Relaxed structures: Fm-3m Cu(111) on F-43m InAs(110)

10 cells of Cu(111) on 2 of InAs(110), with [1-21] along [1-10]; the film is strained by −1.5% and −3.5% in the plane and +1.7% along its normal. The learned potential PET-MAD placed the film on the substrate, for up to three pairs of terminations. DFT then relaxed up to 6 Å on each side of the interface, with the rest of the substrate held and the rest of the film rigid, and the same atoms of each slab alone.

The interface (As22Cu60In22), relaxed in r2SCAN+rVV10:
104
Lattice="4.3047 0 0 0 12.1754 0 0 0 48" pbc="T T F"
As 2.158 1.722 6.875
As 2.158 7.81 6.875
In 0.003 0.433 7.608
In 0.003 6.521 7.608
In 2.162 3.034 9.187
In 2.162 9.122 9.187
As 0.009 4.554 9.309
As 0.009 10.642 9.309
As 2.156 1.553 11.402
As 2.156 7.641 11.402
In 0.003 0.021 11.461
In 0.003 6.109 11.461
In 2.152 3.044 13.579
As 0 4.566 13.579
In 2.152 9.132 13.579
As 0 10.653 13.579
In 0 0 15.731
As 2.152 1.522 15.731
In 0 6.088 15.731
As 2.152 7.61 15.731
In 2.152 3.044 17.883
As 0 4.566 17.883
In 2.152 9.132 17.883
As 0 10.653 17.883
In 0 0 20.035
As 2.152 1.522 20.035
In 0 6.088 20.035
As 2.152 7.61 20.035
In 2.152 3.044 22.188
As 0 4.566 22.188
In 2.152 9.132 22.188
As 0 10.653 22.188
In 0.001 0.033 24.304
As 2.153 1.537 24.349
In 4.288 6.119 24.305
As 2.136 7.623 24.349
As 4.284 4.554 26.418
As 4.3 10.643 26.415
In 2.128 3.057 26.507
In 2.153 9.147 26.504
In 0.034 5.935 28.613
In 4.223 12.02 28.612
As 2.05 1.577 28.699
As 2.209 7.665 28.693
Cu 3.117 9.069 30.646
Cu 1.101 2.981 30.659
Cu 0.974 10.295 30.736
Cu 3.241 1.777 30.813
Cu 3.256 4.207 30.756
Cu 0.987 7.864 30.802
Cu 1.06 0.53 30.886
Cu 1.078 5.377 30.914
Cu 3.18 6.622 30.882
Cu 3.167 11.464 30.915
Cu 0.242 9.065 32.828
Cu 2.456 0.548 32.935
Cu 0.29 1.768 32.875
Cu 2.446 2.987 32.854
Cu 0.303 4.161 32.89
Cu 2.457 5.406 32.926
Cu 0.297 6.639 32.923
Cu 2.424 7.847 32.878
Cu 2.404 10.264 32.873
Cu 0.302 11.507 32.928
Cu 3.856 0.543 34.993
Cu 1.694 1.764 34.976
Cu 3.844 2.973 34.975
Cu 1.7 4.19 34.977
Cu 3.862 5.407 34.978
Cu 1.703 6.628 34.989
Cu 3.844 7.851 34.984
Cu 1.687 9.064 34.956
Cu 3.848 10.276 34.955
Cu 1.703 11.495 34.995
Cu 0.964 0.54 37.069
Cu 3.116 1.758 37.069
Cu 0.964 2.975 37.069
Cu 3.116 4.193 37.069
Cu 0.964 5.41 37.069
Cu 3.116 6.628 37.069
Cu 0.964 7.845 37.069
Cu 3.116 9.063 37.069
Cu 0.964 10.28 37.069
Cu 3.116 11.498 37.069
Cu 2.383 0.534 39.128
Cu 0.231 1.751 39.128
Cu 2.383 2.969 39.128
Cu 0.231 4.186 39.128
Cu 2.383 5.404 39.128
Cu 0.231 6.622 39.128
Cu 2.383 7.839 39.128
Cu 0.231 9.057 39.128
Cu 2.383 10.274 39.128
Cu 0.231 11.492 39.128
Cu 3.804 0.534 41.191
Cu 1.652 1.751 41.191
Cu 3.804 2.969 41.191
Cu 1.652 4.186 41.191
Cu 3.804 5.404 41.191
Cu 1.652 6.621 41.191
Cu 3.804 7.839 41.191
Cu 1.652 9.056 41.191
Cu 3.804 10.274 41.191
Cu 1.652 11.492 41.191

The strained slab of Fm-3m Cu(111) alone (Cu60), relaxed in r2SCAN+rVV10:
60
Lattice="4.3047 0 0 0 12.1754 0 0 0 24" pbc="T T F"
Cu 1.014 0.545 6.778
Cu 3.166 1.762 6.778
Cu 1.014 2.98 6.778
Cu 3.166 4.197 6.777
Cu 1.014 5.415 6.777
Cu 3.166 6.633 6.778
Cu 1.014 7.85 6.778
Cu 3.166 9.068 6.778
Cu 1.014 10.285 6.778
Cu 3.166 11.503 6.778
Cu 2.434 0.544 8.854
Cu 0.282 1.761 8.853
Cu 2.434 2.979 8.854
Cu 0.281 4.196 8.854
Cu 2.434 5.414 8.853
Cu 0.282 6.631 8.854
Cu 2.434 7.849 8.854
Cu 0.282 9.066 8.854
Cu 2.434 10.284 8.854
Cu 0.282 11.502 8.854
Cu 3.848 0.543 10.94
Cu 1.695 1.76 10.94
Cu 3.848 2.978 10.94
Cu 1.695 4.195 10.94
Cu 3.848 5.413 10.94
Cu 1.696 6.63 10.94
Cu 3.848 7.848 10.94
Cu 1.696 9.066 10.94
Cu 3.848 10.283 10.94
Cu 1.695 11.501 10.94
Cu 0.959 0.543 13.034
Cu 3.112 1.76 13.034
Cu 0.959 2.978 13.034
Cu 3.112 4.195 13.034
Cu 0.959 5.413 13.034
Cu 3.112 6.63 13.034
Cu 0.959 7.848 13.034
Cu 3.112 9.065 13.034
Cu 0.959 10.283 13.034
Cu 3.112 11.5 13.034
Cu 2.378 0.536 15.093
Cu 0.226 1.754 15.093
Cu 2.378 2.971 15.093
Cu 0.226 4.189 15.093
Cu 2.378 5.406 15.093
Cu 0.226 6.624 15.093
Cu 2.378 7.841 15.093
Cu 0.226 9.059 15.093
Cu 2.378 10.277 15.093
Cu 0.226 11.494 15.093
Cu 3.8 0.536 17.157
Cu 1.647 1.754 17.157
Cu 3.8 2.971 17.157
Cu 1.647 4.189 17.157
Cu 3.8 5.406 17.157
Cu 1.647 6.624 17.157
Cu 3.8 7.841 17.157
Cu 1.647 9.059 17.157
Cu 3.8 10.276 17.157
Cu 1.647 11.494 17.157
